Relaxed structures: Pm-3m ScPt(110) on Pnma GeS(100)

4 cells of ScPt(110) on 4 of GeS(100), with [1-11] along [011]; the film is strained by +4.8% and −0.5% in the plane and −2.3% along its normal. The learned potential PET-MAD placed the film on the substrate, for up to three pairs of terminations. DFT then relaxed up to 6 Å on each side of the interface, with the rest of the substrate held and the rest of the film rigid, and the same atoms of each slab alone.

The interface (40 Ge, 20 Pt, 40 S and 20 Sc atoms), relaxed in r2SCAN+rVV10:
120
Lattice="3.6021 4.4093 0 -7.2042 8.8186 0 0 0 50.4" pbc="T T F"
Ge -0.901 2.646 7.509
Ge -4.503 7.055 7.509
Ge -0.901 7.055 7.509
Ge -4.503 11.464 7.509
S -2.699 4.247 7.82
S 0.903 4.247 7.82
S -6.301 8.656 7.82
S -2.699 8.656 7.82
S -0.897 2.056 9.851
S -4.499 6.465 9.851
S -0.897 6.465 9.851
S -4.499 10.875 9.851
Ge -2.698 4.867 10.152
Ge 0.904 4.867 10.152
Ge -6.3 9.276 10.152
Ge -2.698 9.276 10.152
Ge -0.9 3.83 12.874
Ge 2.702 3.83 12.874
Ge -4.503 8.239 12.874
Ge -0.9 8.239 12.874
S 0.9 2.235 13.169
S -2.702 6.644 13.169
S 0.901 6.644 13.169
S -2.702 11.054 13.169
S -0.901 4.44 15.239
S 2.702 4.44 15.239
S -4.503 8.849 15.239
S -0.9 8.849 15.239
Ge 0.9 1.626 15.534
Ge -2.702 6.035 15.534
Ge 0.9 6.035 15.534
Ge -2.702 10.444 15.534
Ge -0.9 2.784 18.133
Ge -4.503 7.193 18.133
Ge -0.9 7.193 18.133
Ge -4.503 11.602 18.133
S -2.702 4.379 18.429
S 0.9 4.379 18.429
S -6.304 8.788 18.429
S -2.702 8.788 18.429
S -0.9 2.174 20.498
S -4.503 6.584 20.498
S -0.9 6.584 20.498
S -4.503 10.993 20.498
Ge -2.702 4.988 20.794
Ge 0.9 4.988 20.794
Ge -6.304 9.398 20.794
Ge -2.702 9.398 20.794
Ge -0.9 3.83 23.393
Ge 2.702 3.83 23.393
Ge -4.503 8.239 23.393
Ge -0.9 8.239 23.393
S 0.9 2.235 23.688
S -2.702 6.644 23.688
S 0.901 6.644 23.688
S -2.702 11.054 23.688
S -0.901 4.44 25.758
S 2.702 4.44 25.758
S -4.503 8.849 25.758
S -0.9 8.849 25.758
Ge 0.9 1.626 26.053
Ge -2.702 6.035 26.053
Ge 0.9 6.035 26.053
Ge -2.702 10.444 26.053
Ge -0.984 2.743 28.646
Ge -4.416 7.3 28.605
Ge -0.904 7.411 28.576
Ge -4.433 11.565 28.697
S -2.721 8.928 28.892
S -2.647 4.38 28.955
S 0.828 4.353 28.957
S -6.271 8.722 28.989
S -0.928 1.96 31.084
S -0.85 6.841 31.112
Ge 0.783 5.063 31.155
S -4.428 6.636 31.245
S -4.409 11.274 31.238
Ge -2.696 9.464 31.629
Ge -6.704 8.799 31.654
Ge -2.498 5.278 31.769
Sc -0.18 7.882 33.624
Sc -5.395 10.355 33.666
Sc -4.548 6.983 33.784
Sc 0.73 4.646 33.928
Pt -1.06 2.467 34.088
Pt -2.809 9.22 34.099
Pt -3.739 12.619 34.129
Pt -1.946 5.754 34.172
Pt 1.354 3.047 36.143
Pt -4.179 5.244 36.143
Pt 0.196 6.301 36.137
Pt -5.015 8.638 36.103
Sc -3.223 10.84 36.148
Sc -0.544 0.935 36.161
Sc -1.526 4.05 36.158
Sc -2.374 7.476 36.161
Pt -1.02 2.513 38.384
Sc 0.781 4.718 38.384
Pt -1.92 5.82 38.384
Sc -4.622 6.922 38.384
Sc -0.119 8.025 38.384
Pt -2.821 9.127 38.384
Sc -5.522 10.229 38.384
Pt -3.721 12.434 38.384
Sc -0.573 0.86 40.623
Pt 1.221 3.062 40.646
Sc -1.474 4.167 40.623
Pt -4.182 5.267 40.646
Pt 0.321 6.37 40.646
Sc -2.374 7.474 40.623
Pt -5.082 8.574 40.646
Sc -3.275 10.781 40.623
Pt -1.03 2.513 42.649
Pt -1.931 5.82 42.649
Pt -2.832 9.127 42.649
Pt -3.732 12.434 42.649
Sc 0.774 4.719 42.907
Sc -4.629 6.924 42.907
Sc -0.126 8.026 42.907
Sc -5.529 10.231 42.907

The strained slab of Pm-3m ScPt(110) alone (20 Pt and 20 Sc atoms), relaxed in r2SCAN+rVV10:
40
Lattice="3.6021 4.4093 0 -7.2042 8.8186 0 0 0 22.4" pbc="T T F"
Sc 0.742 4.698 6.669
Sc -4.661 6.903 6.669
Sc -0.157 8.005 6.675
Sc -5.56 10.21 6.675
Pt -1.058 2.493 6.932
Pt -1.959 5.801 6.931
Pt -2.858 9.107 6.932
Pt -3.759 12.414 6.931
Sc -0.605 0.84 8.958
Pt 1.189 3.053 8.965
Sc -1.511 4.147 8.958
Pt -4.213 5.257 8.965
Pt 0.297 6.343 8.966
Sc -2.406 7.454 8.958
Pt -5.106 8.548 8.964
Sc -3.312 10.76 8.958
Pt -1.058 2.492 11.202
Sc 0.743 4.697 11.202
Pt -1.958 5.799 11.202
Sc -4.66 6.902 11.202
Sc -0.157 8.004 11.202
Pt -2.859 9.106 11.202
Sc -5.561 10.209 11.202
Pt -3.759 12.413 11.202
Sc -0.612 0.84 13.441
Sc -1.512 4.146 13.441
Sc -2.413 7.454 13.441
Sc -3.313 10.761 13.441
Pt 1.183 3.042 13.464
Pt -4.22 5.246 13.464
Pt 0.282 6.349 13.464
Pt -5.121 8.553 13.464
Pt -1.069 2.492 15.468
Pt -1.969 5.799 15.468
Pt -2.87 9.106 15.468
Pt -3.77 12.413 15.468
Sc 0.736 4.699 15.726
Sc -4.667 6.903 15.726
Sc -0.165 8.005 15.726
Sc -5.568 10.21 15.726
